Relaxed structures from a DFT study of an ordered monolayer of the phosphonic acid C11H23O3P (R-PO(OH)2 → RPO3H* + H*, R = undec-10-enyl, H* on a surface anion) on bare α-Al2O3(0001)

They can include metastable forms, forms that only their symmetry keeps from distorting, and reference structures, such as a clean host or a free molecule. Many lattices were held, and may come from another functional. Learned potentials proposed many of the starting structures, and made any amorphous part.

A free molecule (11 C, 23 H, 3 O and 1 P atoms), relaxed in rev-vdW-DF2:
38
pbc="F F F"
O -0.819 0.122 -7.53
P 0.288 -0.235 -6.409
O 0.952 -1.542 -6.611
O 1.308 1.019 -6.432
C -0.624 0.042 -4.883
C 0.235 -0.151 -3.629
C -0.556 0.089 -2.342
C 0.283 -0.095 -1.078
C -0.501 0.165 0.208
C 0.333 -0.014 1.477
C -0.455 0.246 2.761
C 0.378 0.061 4.029
C -0.42 0.319 5.317
C 0.411 0.164 6.552
C 0.193 -0.733 7.517
H -0.726 -0.456 -8.311
H 2.181 0.75 -6.777
H -1.474 -0.662 -4.893
H -1.045 1.062 -4.925
H 0.652 -1.173 -3.628
H 1.096 0.539 -3.665
H -1.422 -0.598 -2.311
H -0.976 1.112 -2.358
H 0.694 -1.122 -1.057
H 1.156 0.585 -1.118
H -1.374 -0.513 0.247
H -0.913 1.191 0.183
H 0.745 -1.04 1.503
H 1.205 0.666 1.44
H -1.33 -0.431 2.797
H -0.864 1.274 2.739
H 0.786 -0.966 4.06
H 1.251 0.74 3.999
H -1.286 -0.365 5.361
H -0.829 1.348 5.274
H 1.273 0.84 6.638
H 0.843 -0.81 8.391
H -0.652 -1.426 7.466

A free molecule (11 C, 23 H, 3 O and 1 P atoms), relaxed in rev-vdW-DF2:
38
pbc="F F F"
O -1.127 1.196 -6.342
P -0.166 -0.099 -6.473
O 0.612 -0.137 -7.73
O -1.159 -1.36 -6.282
C 0.726 -0.076 -4.909
C -0.158 -0.019 -3.655
C 0.665 -0.008 -2.366
C -0.204 0.052 -1.11
C 0.603 0.067 0.189
C -0.272 0.123 1.441
C 0.529 0.139 2.743
C -0.351 0.188 3.992
C 0.457 0.195 5.299
C -0.413 0.271 6.516
C -0.485 -0.662 7.468
H -1.218 1.644 -7.204
H -1.271 -1.841 -7.124
H 1.404 0.794 -4.955
H 1.36 -0.98 -4.905
H -0.793 0.883 -3.697
H -0.842 -0.885 -3.65
H 1.303 -0.911 -2.329
H 1.355 0.857 -2.378
H -0.894 -0.812 -1.102
H -0.844 0.954 -1.153
H 1.291 0.934 0.184
H 1.245 -0.835 0.232
H -0.916 1.022 1.396
H -0.959 -0.745 1.445
H 1.175 -0.757 2.786
H 1.212 1.009 2.743
H -0.994 1.087 3.955
H -1.036 -0.68 3.999
H 1.091 -0.708 5.349
H 1.143 1.065 5.281
H -1.044 1.165 6.599
H -1.151 -0.559 8.325
H 0.124 -1.57 7.421

A free molecule (11 C, 23 H, 3 O and 1 P atoms), relaxed in rev-vdW-DF2:
38
pbc="F F F"
O -0.914 1.309 -6.521
P -0.088 -0.086 -6.435
O -0.895 -1.306 -6.604
O 1.036 0.062 -7.585
C 0.787 0.084 -4.868
C -0.133 -0.055 -3.65
C 0.631 0.059 -2.33
C -0.268 -0.077 -1.102
C 0.49 0.056 0.218
C -0.402 -0.075 1.452
C 0.361 0.074 2.768
C -0.527 -0.059 4.005
C 0.249 0.107 5.32
C -0.63 0.018 6.529
C -0.516 -0.891 7.499
H -1.783 1.173 -6.947
H 1.287 0.984 -7.777
H 1.564 -0.699 -4.865
H 1.307 1.058 -4.862
H -0.654 -1.026 -3.7
H -0.915 0.724 -3.69
H 1.419 -0.716 -2.295
H 1.156 1.032 -2.293
H -1.064 0.69 -1.145
H -0.784 -1.055 -1.133
H 1.007 1.033 0.244
H 1.286 -0.712 0.261
H -1.203 0.688 1.406
H -0.913 -1.056 1.433
H 1.165 -0.685 2.812
H 0.868 1.058 2.787
H -1.335 0.695 3.961
H -1.025 -1.045 4.002
H 0.754 1.092 5.304
H 1.045 -0.656 5.382
H -1.436 0.762 6.589
H 0.272 -1.65 7.476
H -1.197 -0.912 8.352

A slab (8 Al, 11 C, 23 H, 15 O and 1 P atoms), relaxed in rev-vdW-DF2 with the first 5 atoms held:
58
Lattice="4.4914 -1.5559 0 -0.8983 4.6676 0 0 0 42" pbc="T T F"
Al 0.001 0 1
O 2.917 -0.966 1.137
O 1.299 1.069 1.137
O 3.871 1.453 1.137
Al 0.899 2.593 2.002
Al 2.696 0.518 2.298
O -0.219 1.621 3.292
O 2.299 2.109 3.307
O 0.618 4.041 3.297
Al 0.007 0.004 4.18
Al 0.9 2.581 4.643
O 3.095 -1.068 5.511
O 1.079 0.94 5.495
O -0.614 3.208 5.503
Al 2.681 0.537 6.391
Al 3.526 3.034 6.793
O 2.433 1.91 7.625
O 1.561 -0.349 7.69
O 4.207 -0.115 7.789
H 0.854 3.394 7.981
H 3.652 -0.174 8.606
Al 1.519 1.192 9.034
O 1.014 2.734 9.843
O 0.467 0.105 10.128
O 3.006 0.87 10.062
P -0.276 3.286 10.485
C -0.118 3.076 12.264
H 1.979 3.59 12.292
H -0.034 1.983 12.4
H 3.425 1.831 12.737
H 1.819 0.206 12.878
C 1.078 3.78 12.902
H 1.446 2.205 14.33
C 1.296 3.303 14.339
H 4.295 -0.871 14.48
H 0.372 3.471 14.926
C 3.367 -0.713 15.062
H 3.215 0.382 15.101
H 2.816 2.317 16.431
C 2.658 3.413 16.478
H 1.16 0.8 16.684
H 1.721 3.554 17.051
C 0.217 0.939 17.246
H 0.057 2.033 17.301
H -0.339 3.955 18.601
C 0.37 0.377 18.658
H 2.447 0.919 18.959
H 3.902 -1.07 19.199
C 1.476 1.038 19.475
H 1.29 2.127 19.528
H 1.817 -0.604 20.838
C 1.57 0.474 20.901
H 0.583 0.544 21.389
H 3.639 1.082 21.391
C 2.6 1.165 21.739
C 2.339 1.877 22.839
H 1.317 1.985 23.217
H 3.13 2.377 23.403

A slab (8 Al, 11 C, 23 H, 15 O and 1 P atoms), relaxed in rev-vdW-DF2 with the first 5 atoms held:
58
Lattice="4.4914 -1.5559 0 -0.8983 4.6676 0 0 0 42" pbc="T T F"
Al 0.001 0 1
O 2.917 -0.966 1.137
O 1.299 1.069 1.137
O 3.871 1.453 1.137
Al 0.899 2.593 2.002
Al 2.696 0.518 2.298
O -0.219 1.621 3.293
O 2.3 2.109 3.306
O 0.618 4.041 3.297
Al 0.007 0.004 4.179
Al 0.901 2.581 4.642
O 3.096 -1.07 5.51
O 1.081 0.941 5.495
O -0.614 3.208 5.504
Al 2.685 0.536 6.396
Al 3.527 3.036 6.79
O 2.436 1.914 7.635
O 1.561 -0.346 7.684
O 4.192 -0.104 7.773
H 0.843 3.394 7.97
H 3.652 -0.201 8.594
Al 1.525 1.199 9.042
O 0.991 2.728 9.857
O 0.426 0.103 10.052
O 2.979 0.873 10.12
P -0.293 3.306 10.482
C -0.086 3.306 12.268
H 0.83 3.898 12.441
H 2.905 3.282 12.51
H 0.124 2.273 12.598
H 2.365 1.671 12.995
C 3.228 2.361 13.029
H 0.872 0.26 14.477
C 3.59 2.692 14.477
H 3.011 -0.423 14.732
H -0.567 3.329 14.998
H 1.593 2.659 15.311
C 2.463 3.343 15.27
H 0.165 1.294 16.633
C 3.781 -0.937 16.687
H 2.318 0.631 16.956
H 3.233 2.829 17.226
C 2.68 -0.263 17.499
H 0.912 3.723 17.574
H 3.987 0.84 18.825
C 3.133 0.139 18.902
H 1.647 1.68 19.232
H 3.522 -0.751 19.431
C 2.033 0.778 19.744
H 1.177 0.081 19.818
H 3.329 1.884 21.073
C 2.506 1.146 21.158
H 2.933 0.254 21.649
H 0.978 2.665 21.654
C 1.416 1.722 22.008
C 0.939 1.163 23.123
H 1.347 0.222 23.507
H 0.127 1.62 23.694

A slab (8 Al, 11 C, 23 H, 15 O and 1 P atoms), relaxed in rev-vdW-DF2 with the first 5 atoms held:
58
Lattice="4.4914 -1.5559 0 -0.8983 4.6676 0 0 0 42" pbc="T T F"
Al 0.001 0 1
O 2.917 -0.966 1.137
O 1.299 1.069 1.137
O 3.871 1.453 1.137
Al 0.899 2.593 2.002
Al 2.694 0.519 2.3
O -0.22 1.625 3.308
O 2.296 2.113 3.295
O 0.616 4.043 3.292
Al -0.895 4.664 4.172
Al 0.889 2.592 4.648
O 1.131 0.952 5.496
O 3.857 1.705 5.505
O 2.187 3.597 5.504
Al 2.725 0.521 6.427
Al 4.45 -1.49 6.763
O 4.105 0.061 7.595
O 1.492 -0.478 7.727
O 2.352 2.003 7.7
H 1.519 0.107 8.545
H 2.894 1.688 8.503
Al 0.709 2.501 8.779
O 0.83 0.957 9.842
O 3.776 1.635 9.812
O 1.939 3.343 9.991
P 3.391 3.039 10.369
C 3.611 2.98 12.153
H 0.548 1.952 12.306
H 0.127 4.101 12.284
H 2.887 2.257 12.566
H 3.393 0.041 12.842
C -0.06 1.218 12.865
H 1.469 0.703 14.294
C 0.442 1.117 14.307
H 1.055 3.178 14.514
H 4.322 -1.177 14.861
H 3.922 1.291 15.127
C 0.457 2.434 15.073
H 2.049 1.866 16.419
C 1.025 2.283 16.484
H 2.56 -0.333 16.742
H 0.431 1.531 17.039
C 1.064 3.579 17.288
H 0.041 3.996 17.359
H 2.67 3.001 18.618
C 1.635 3.39 18.692
H 3.118 0.782 19.03
H 1.058 2.607 19.219
C 2.531 -0.007 19.537
H 1.497 0.381 19.609
H 4.134 -0.575 20.871
C 3.081 -0.236 20.953
H 1.625 3.611 21.437
H 3.624 1.845 21.465
C 3.025 0.991 21.808
C 2.289 1.119 22.916
H 1.676 0.292 23.289
H 2.27 2.047 23.492

A slab (24 Al, 22 C, 46 H, 42 O and 2 P atoms), relaxed in rev-vdW-DF2 with the first 15 atoms held:
136
Lattice="1.7966 12.4468 0 -4.4914 1.5559 0 0 0 42" pbc="T T F"
Al -4.49 1.556 1
Al -0.897 4.668 1
Al -1.796 9.335 1
O -1.574 0.59 1.137
O -3.192 2.625 1.137
O -0.621 3.009 1.137
O -2.472 5.258 1.137
O 0.401 5.737 1.137
O -1.519 7.677 1.137
O 1.121 8.369 1.137
O -0.498 10.404 1.137
O -2.417 12.344 1.137
Al -3.592 4.149 2.002
Al 0.001 7.261 2.002
Al -0.897 11.929 2.002
Al -1.795 2.075 2.303
Al -2.693 6.743 2.298
Al 0.9 9.854 2.299
O -0.216 1.627 3.298
O -2.193 3.671 3.309
O -3.871 5.605 3.31
O -1.111 6.284 3.296
O -3.093 8.325 3.294
O -0.285 8.712 3.292
O -2.01 10.962 3.297
O 0.503 11.452 3.295
O -1.179 13.384 3.311
Al -0.009 0.009 4.18
Al -0.899 4.671 4.194
Al -1.798 9.331 4.181
Al -3.576 4.161 4.641
Al -0.002 7.255 4.625
Al -0.893 11.934 4.644
O -3.378 2.519 5.505
O -0.61 3.212 5.505
O -2.262 5.176 5.524
O 0.193 5.633 5.537
O -1.51 7.874 5.497
O -3.167 9.799 5.452
O -0.67 10.304 5.494
O -2.439 12.554 5.51
O 0.428 12.918 5.523
Al -1.804 2.085 6.437
Al -2.72 6.78 6.44
Al 0.889 9.787 6.378
Al -0.852 4.621 6.811
Al -1.754 9.337 6.805
Al -2.621 13.96 6.778
O -2.899 8.226 7.639
O -0.21 8.924 7.613
O -2.23 10.919 7.61
H -1.473 11.544 7.64
O -2.904 1.09 7.658
O -0.412 1.513 7.723
O -2.024 3.568 7.654
O -3.79 5.758 7.688
O -1.192 6.237 7.815
O 0.612 11.481 7.857
Al -3.558 4.124 8.286
Al 0.18 7.395 8.347
H 1.03 10.908 8.541
H -1.824 6.155 8.563
Al -1.656 0.723 8.894
O -3.605 3.815 10.049
O 1.398 12.5 10.033
O 0.082 7.342 10.088
O -2.387 1.586 10.312
P -3.682 2.36 10.624
O -2.502 10.441 10.823
H -1.634 9.949 11.103
P 0.62 8.236 11.264
O -0.377 9.289 11.67
H -0.624 5.69 12.216
H -2.667 7.979 12.18
H 1.492 11.335 12.231
C -3.926 2.42 12.399
H -0.338 1.485 12.551
C 1.017 7.064 12.579
H -3.08 2.936 12.884
H -1.385 12.897 12.937
C -2.348 13.44 12.933
C -0.151 6.208 13.072
H -3.033 9.2 13.409
H -0.926 6.856 13.519
H -3.415 6.076 13.643
H -1.303 3.769 13.813
H 0.525 9.963 13.864
C 0.309 5.173 14.103
C 1.5 11.815 14.319
H 0.567 12.415 14.319
C -0.829 4.317 14.652
C 1.165 10.365 14.67
H -2.393 11.321 14.651
H 0.811 5.696 14.942
H -1.614 4.976 15.07
H -2.333 13.821 15.085
H 0.342 2.609 15.3
H -0.67 8.432 15.359
H -2.087 1.991 15.525
C -0.393 3.319 15.725
C 0.461 10.154 16.009
H 0.898 8.035 16.078
H -0.425 10.816 16.072
C 0.017 8.7 16.187
C -1.569 2.553 16.327
H 0.135 3.865 16.533
H -2.305 3.282 16.717
H 1.124 10.444 16.847
H -1.864 6.733 16.875
H -0.53 0.793 17.058
H -1.196 12.833 17.399
C -1.187 1.591 17.451
H -0.272 6.283 17.505
C -0.662 8.416 17.524
H -1.529 9.095 17.648
C -1.127 6.967 17.669
C -2.405 0.969 18.134
H -0.594 2.14 18.21
H 0.041 8.659 18.345
H -3.074 1.78 18.481
H -3.061 4.971 18.53
C -1.743 6.67 19.046
H 0.309 11.628 18.98
C -2.22 5.256 19.178
H -2.593 7.364 19.207
C -0.251 12.515 19.325
H -1 6.888 19.835
H -1.366 0.636 19.991
H -2.07 3.317 20.033
C -1.687 4.339 19.99
H -1.258 9.986 19.954
C -1.457 12.092 20.109
C -1.837 10.832 20.335
H -2.068 12.911 20.514
H -0.847 4.579 20.65
H -2.733 10.601 20.916

A slab (24 Al, 22 C, 46 H, 42 O and 2 P atoms), relaxed in rev-vdW-DF2 with the first 15 atoms held:
136
Lattice="1.7966 12.4468 0 -4.4914 1.5559 0 0 0 42" pbc="T T F"
Al -4.49 1.556 1
Al -0.897 4.668 1
Al -1.796 9.335 1
O -1.574 0.59 1.137
O -3.192 2.625 1.137
O -0.621 3.009 1.137
O -2.472 5.258 1.137
O 0.401 5.737 1.137
O -1.519 7.677 1.137
O 1.121 8.369 1.137
O -0.498 10.404 1.137
O -2.417 12.344 1.137
Al -3.592 4.149 2.002
Al 0.001 7.261 2.002
Al -0.897 11.929 2.002
Al -1.797 2.075 2.299
Al -2.695 6.742 2.296
Al 0.901 9.855 2.305
O -0.223 1.62 3.299
O -2.195 3.666 3.278
O -3.883 5.597 3.283
O -1.116 6.299 3.289
O -3.087 8.346 3.3
O -0.271 8.724 3.312
O -2.006 10.956 3.313
O 0.499 11.441 3.311
O -1.182 13.373 3.304
Al -0.907 4.667 4.151
Al -1.79 9.34 4.197
Al -2.694 13.999 4.187
Al -3.612 4.142 4.636
Al 0.021 7.261 4.634
Al -0.9 11.942 4.66
O -1.366 0.476 5.511
O -3.357 2.519 5.474
O -0.641 3.236 5.515
O -2.305 5.141 5.457
O 0.235 5.61 5.455
O -1.5 7.918 5.478
O -3.159 9.83 5.535
O -2.436 12.539 5.528
O -0.695 10.313 5.58
Al -2.671 6.755 6.384
Al 0.88 9.842 6.41
Al -1.784 2.053 6.488
Al -0.945 4.672 6.715
Al -4.454 1.668 6.78
Al -1.734 9.271 6.849
O -1.309 6.217 7.496
O -2.955 1.129 7.58
O -0.367 1.635 7.675
O -2.128 3.588 7.731
O -3.857 5.769 7.669
O -2.94 8.22 7.668
O 0.617 11.362 7.718
O -0.181 8.83 7.759
O -2.059 10.886 7.864
Al -0.049 7.109 8.268
H -3.597 6.359 8.418
H -1.58 3.304 8.528
H 1.154 11.07 8.523
H -2.7 10.659 8.573
Al -0.848 12.251 8.632
Al -3.744 4.097 8.829
O -0.567 3.555 9.809
O -2.317 12.558 9.764
O -2.509 5.102 9.924
O -0.156 6.175 9.854
O -3.713 2.664 10.092
O 0.221 12.505 10.063
P -1.035 4.952 10.318
P 1.714 12.347 10.444
H 1.217 9.904 12.002
C -0.858 4.922 12.114
H -0.18 10.985 12.059
C 1.721 12 12.211
H -1.347 2.827 12.255
H 0.225 4.828 12.319
H -2.72 3.902 12.502
H -1.186 5.903 12.504
C 0.811 10.798 12.511
H -1.728 13.368 12.519
H -0.422 0.46 12.738
C -1.649 3.772 12.743
H 0.022 8.425 13.718
H -1.313 9.582 13.655
C 0.616 10.49 13.995
C -0.376 9.342 14.197
H -2.045 1.559 14.283
C -1.481 3.64 14.26
H -3.39 2.683 14.482
H -0.414 3.469 14.512
H 0.241 11.394 14.515
H -2.906 11.796 14.468
C -2.343 2.498 14.793
H -1.769 4.589 14.755
H -2.671 8.23 15.252
H -1.389 7.015 15.362
C -0.71 9.049 15.658
C -1.762 7.951 15.823
H -1.076 9.978 16.141
H 0.211 8.765 16.205
H -1.173 12.647 16.16
H -2.491 13.818 16.236
C -2.332 2.261 16.301
H -1.308 2.027 16.652
C -1.499 13.577 16.666
H -2.638 3.187 16.826
H 0.377 5.341 16.868
H -2.859 5.659 17.007
C -2.141 7.69 17.279
C -3.212 6.612 17.445
H -2.503 8.631 17.738
H -1.236 7.403 17.85
H 0.805 11 17.881
H -2.457 11.29 17.928
C -1.68 13.302 18.158
C -2.758 12.245 18.4
H -1.148 4.063 18.563
H -0.721 12.973 18.604
H -3.756 1.795 18.672
C -3.598 6.388 18.915
C -0.21 3.834 19.087
H 0.576 5.807 19.335
H -2.711 6.07 19.492
H -0.66 9.734 19.57
C -0.127 2.708 19.802
H -0.972 2.02 19.885
C 1.412 10.439 19.88
C 0.289 9.461 20.054
H -3.703 3.997 20.34
H 1.131 11.407 20.343
H -2.181 11.638 20.414
C 0.367 8.302 20.713
H -0.492 7.631 20.797
H -3.199 9.543 21.207

A slab (24 Al, 22 C, 46 H, 42 O and 2 P atoms), relaxed in rev-vdW-DF2 with the first 15 atoms held:
136
Lattice="1.7966 12.4468 0 -4.4914 1.5559 0 0 0 42" pbc="T T F"
Al -4.49 1.556 1
Al -0.897 4.668 1
Al -1.796 9.335 1
O -1.574 0.59 1.137
O -3.192 2.625 1.137
O -0.621 3.009 1.137
O -2.472 5.258 1.137
O 0.401 5.737 1.137
O -1.519 7.677 1.137
O 1.121 8.369 1.137
O -0.498 10.404 1.137
O -2.417 12.344 1.137
Al -3.592 4.149 2.002
Al 0.001 7.261 2.002
Al -0.897 11.929 2.002
Al -1.795 2.083 2.297
Al -2.691 6.736 2.31
Al 0.898 9.854 2.295
O -0.22 1.628 3.28
O -2.188 3.669 3.305
O -3.866 5.602 3.304
O -1.101 6.282 3.315
O -3.092 8.333 3.297
O -0.274 8.714 3.303
O -2.018 10.958 3.293
O 0.493 11.451 3.288
O -1.189 13.383 3.303
Al -0.022 0.023 4.152
Al -0.881 4.652 4.231
Al -1.796 9.324 4.153
Al -3.567 4.17 4.639
Al -0.911 11.955 4.629
Al 0.001 7.226 4.662
O -1.375 0.479 5.494
O -3.39 2.519 5.482
O -0.592 3.209 5.505
O -2.242 5.146 5.518
O 0.268 5.606 5.547
O -1.528 7.894 5.498
O -3.17 9.814 5.509
O -0.704 10.337 5.491
O -2.466 12.538 5.488
Al -1.821 2.104 6.422
Al 0.848 9.843 6.381
Al -2.635 6.671 6.506
Al -1.769 9.358 6.72
Al -2.65 13.966 6.72
Al -0.802 4.69 6.898
O -2.933 1.079 7.585
O -0.364 1.556 7.643
O -1.971 3.545 7.648
O -0.247 8.953 7.568
O -1.183 6.282 7.725
O -2.974 8.256 7.705
O -2.198 10.979 7.718
O -3.776 5.719 7.765
O 0.591 11.422 7.76
Al -3.453 4.086 8.338
H -0.959 1.387 8.443
Al -0.109 7.485 8.529
H -2.494 7.91 8.516
H -2.752 10.641 8.481
H 1.105 11.12 8.558
Al -0.928 12.174 8.801
O -1.386 8.024 9.813
O -3.301 9.643 9.796
O -1.426 0.645 9.866
O -3.618 3.219 9.942
O -2.241 13.016 9.885
O -0.963 10.618 10.009
P -1.856 9.415 10.35
P 0.025 0.421 10.371
H 0.461 6.832 11.9
H -2.766 7.155 11.949
C -2.038 9.186 12.132
H 1.094 10.811 12.146
C -4.395 1.934 12.165
H -3.328 1.766 12.408
C -3.093 8.104 12.413
H -1.051 8.906 12.537
H -0.17 1.378 12.551
H -2.321 10.155 12.581
H -0.044 12.026 12.72
C 1.017 11.721 12.769
H -0.916 5.644 13.437
H 0.249 4.33 13.611
C -3.407 7.865 13.892
C -0.058 5.301 14.048
H 0.214 9.582 14.124
C 1.409 11.382 14.208
H -2.053 12.527 14.211
H 0.799 7.266 14.372
H -2.506 7.507 14.428
H 1.446 12.303 14.822
H -2.535 4.507 14.913
C 0.45 10.381 14.853
H -0.512 10.888 15.061
H -1.442 3.144 15.172
C -0.533 5.087 15.485
C -1.728 4.136 15.576
H -0.816 6.064 15.922
H -2.703 10.583 15.874
H 0.299 4.704 16.108
C 0.971 9.727 16.132
H -0.718 8.375 16.158
H 0.211 1.867 16.392
H -3.219 2.041 16.678
H 1.412 10.49 16.8
C -0.132 8.978 16.88
C -2.277 3.971 16.993
C -3.489 3.042 17.066
H -0.845 9.715 17.298
H -2.559 4.964 17.395
H 0.991 7.259 17.556
H -1.478 3.596 17.66
H -1.632 0.835 17.869
C 0.37 8.063 17.995
H -1.48 6.944 18.118
C -0.818 0.521 18.538
C -4.059 2.902 18.485
H 1.037 8.631 18.673
C -0.772 7.449 18.803
H 0.22 2.365 18.869
H -3.297 2.471 19.159
H -1.349 8.257 19.292
H -0.143 11.336 19.307
C 0.795 11.896 19.315
H 0.215 5.596 19.385
C -0.306 6.444 19.866
H 1.581 11.544 19.992
H -1.219 3.857 20.362
H 0.44 6.946 20.515
C -1.436 5.938 20.712
C -1.777 4.656 20.86
H -2.023 6.708 21.231
H -2.619 4.355 21.487

A slab (24 Al, 22 C, 46 H, 42 O and 2 P atoms), relaxed in rev-vdW-DF2 with the first 15 atoms held:
136
Lattice="1.7966 12.4468 0 -4.4914 1.5559 0 0 0 42" pbc="T T F"
Al -4.49 1.556 1
Al -0.897 4.668 1
Al -1.796 9.335 1
O -1.574 0.59 1.137
O -3.192 2.625 1.137
O -0.621 3.009 1.137
O -2.472 5.258 1.137
O 0.401 5.737 1.137
O -1.519 7.677 1.137
O 1.121 8.369 1.137
O -0.498 10.404 1.137
O -2.417 12.344 1.137
Al -3.592 4.149 2.002
Al 0.001 7.261 2.002
Al -0.897 11.929 2.002
Al -1.796 2.075 2.299
Al -2.696 6.746 2.295
Al 0.902 9.849 2.31
O -0.221 1.611 3.296
O -2.207 3.661 3.289
O -3.894 5.596 3.28
O -1.123 6.302 3.278
O -3.084 8.34 3.298
O -0.276 8.715 3.3
O -1.997 10.954 3.317
O 0.506 11.445 3.321
O -1.169 13.382 3.316
Al -4.483 1.556 4.198
Al -0.917 4.686 4.154
Al -1.785 9.323 4.201
Al -3.623 4.165 4.617
Al 0.013 7.258 4.639
Al -0.874 11.908 4.658
O -2.302 5.143 5.449
O 0.207 5.611 5.44
O -3.441 2.547 5.54
O -0.671 3.182 5.478
O -1.489 7.894 5.524
O -3.179 9.829 5.51
O -2.394 12.566 5.505
O -1.374 0.499 5.552
O -0.643 10.256 5.558
Al -1.883 2.107 6.398
Al -2.705 6.733 6.456
Al 0.981 9.861 6.469
Al -0.93 4.639 6.717
Al -1.808 9.296 6.812
Al -2.684 13.966 6.841
O 0.589 4.242 7.541
O -2.892 1.107 7.649
O -1.355 6.132 7.624
O -2.94 8.197 7.608
O -2.033 3.525 7.674
O -2.165 10.837 7.671
O 0.655 11.298 7.68
O -0.298 8.7 7.949
O -0.261 1.548 7.966
Al -0.909 11.911 8.233
Al -3.422 4.351 8.306
Al 0.02 6.88 8.33
H -1.04 1.555 8.567
H -0.205 9.236 8.783
O 0.196 6.003 9.934
O -3.369 5.029 10.029
O -0.85 11.982 10.013
O -0.235 9.576 10.599
H -1.852 4.538 10.709
P 0.378 4.689 10.694
H 0.762 9.407 10.925
O -1.04 4.129 11.13
P -0.994 10.888 11.099
O -2.431 10.56 11.433
H -2.146 6.8 11.845
H -2.081 1.153 12.044
C -3.183 6.615 12.184
H 0.709 7.13 12.209
H 0.991 11.43 12.278
C -0.082 11.499 12.533
H -3.166 5.712 12.823
C 0.784 6.295 12.925
C -0.443 12.941 12.917
H -1.518 13.002 13.167
H -0.233 6.098 13.313
H -0.261 10.803 13.372
H -1.446 3.098 13.555
H -1.749 8.344 13.682
H -3.143 10.379 13.794
H -0.34 0.879 13.871
C -1.416 1.005 14.101
C -2.785 8.285 14.068
C -1.686 2.472 14.436
H -2.768 2.611 14.625
C -3.179 9.652 14.627
H -2.778 7.521 14.872
H 0.26 8.069 14.971
H 0.182 12.823 14.991
H -0.815 5.063 15.126
H -2.46 12.242 15.274
H 0.181 2.801 15.479
H -1.226 10.079 15.453
C -0.901 2.965 15.653
C -2.286 10.147 15.766
C -1.141 4.439 15.981
H -2.229 4.617 16.084
C -2.599 11.591 16.161
H 0.82 10.118 16.425
H -1.161 2.345 16.532
H -2.384 9.483 16.648
H -3.707 1.756 16.71
H -0.297 7.001 16.713
H -0.684 12.031 17.066
H 0.654 4.728 17.156
C -0.434 4.91 17.253
C -1.757 12.133 17.316
C -0.673 6.389 17.554
H -1.761 6.585 17.609
C -2.069 13.598 17.625
H 1.35 12.143 17.875
H -3.198 3.841 18.091
H -0.774 4.298 18.11
H -1.922 11.516 18.22
H 0.215 8.991 18.306
H -1.957 1.62 18.537
C -3.033 1.747 18.77
H -3.427 8.195 18.821
C -0.019 6.866 18.86
C -3.327 3.202 18.976
C -0.21 8.336 19.079
H -3.216 1.188 19.706
H -0.436 6.301 19.714
C -3.748 3.76 20.114
C -0.875 8.889 20.097
H -3.958 4.83 20.184
H -1.001 9.971 20.184
H -1.322 8.276 20.886
H -3.903 3.165 21.018

A slab (16 Al, 11 C, 23 H, 27 O and 1 P atoms), relaxed in rev-vdW-DF2 with the first 10 atoms held:
78
Lattice="2.6948 7.7793 0 -4.4914 1.5559 0 0 0 42" pbc="T T F"
Al -4.49 1.556 1
Al -0.897 4.668 1
O -1.574 0.59 1.137
O -3.192 2.625 1.137
O -0.621 3.009 1.137
O -2.472 5.258 1.137
O 0.401 5.737 1.137
O -1.519 7.677 1.137
Al -3.592 4.149 2.002
Al 0.001 7.261 2.002
Al -1.796 2.076 2.298
Al -2.692 6.742 2.302
O -0.217 1.621 3.293
O -2.192 3.665 3.292
O 0.616 4.049 3.295
O -1.11 6.295 3.304
O 1.401 6.781 3.301
O -0.281 8.712 3.312
Al -0.009 0.003 4.182
Al -0.896 4.666 4.189
Al -3.586 4.146 4.621
Al 0.007 7.272 4.653
O -1.363 0.478 5.528
O -3.375 2.512 5.494
O -0.6 3.221 5.491
O -2.27 5.144 5.464
O 0.226 5.646 5.524
O -1.541 7.886 5.526
Al -1.789 2.112 6.429
Al -2.712 6.677 6.402
Al -4.402 1.535 6.777
Al -0.871 4.683 6.827
O -2.036 3.579 7.62
O -1.335 6.275 7.646
H -0.588 6.915 7.623
O -2.891 1.098 7.66
O -0.388 1.542 7.729
O 0.665 4.25 7.663
O 1.526 6.841 7.876
Al -3.531 4.194 8.272
H 1.961 6.263 8.542
Al -1.627 0.754 8.882
O -3.574 3.835 10.025
O 2.303 7.857 10.077
O -2.379 1.585 10.317
P -3.656 2.396 10.616
H -1.024 7.535 12.228
C -3.831 2.604 12.399
H 0.175 2.033 12.52
H 1.573 7.623 12.526
H -2.82 2.683 12.836
C 2.518 7.739 13.082
C -1.294 7.932 13.225
H -1.353 5.057 13.274
H 1.361 5.244 13.388
H -0.346 8.051 13.784
C -2.194 6.938 13.96
H -0.451 0.323 14.091
C -1.556 5.575 14.232
H -3.385 4.479 14.61
H -1.432 2.82 14.663
H -0.575 5.723 14.717
H 2.006 5.828 14.932
C -2.431 4.693 15.126
C -1.775 3.381 15.557
H -3.579 2.204 15.77
H -2.701 5.267 16.034
H -1.571 0.655 16.112
H -0.861 3.603 16.14
C -2.707 2.495 16.383
H 0.237 6.265 16.822
C -2.032 1.232 16.934
H -3.113 3.082 17.23
C -0.386 6.805 17.543
H -1.201 1.545 17.598
C -0.278 8.127 17.699
H -1.087 6.212 18.135
H -0.917 8.629 18.438
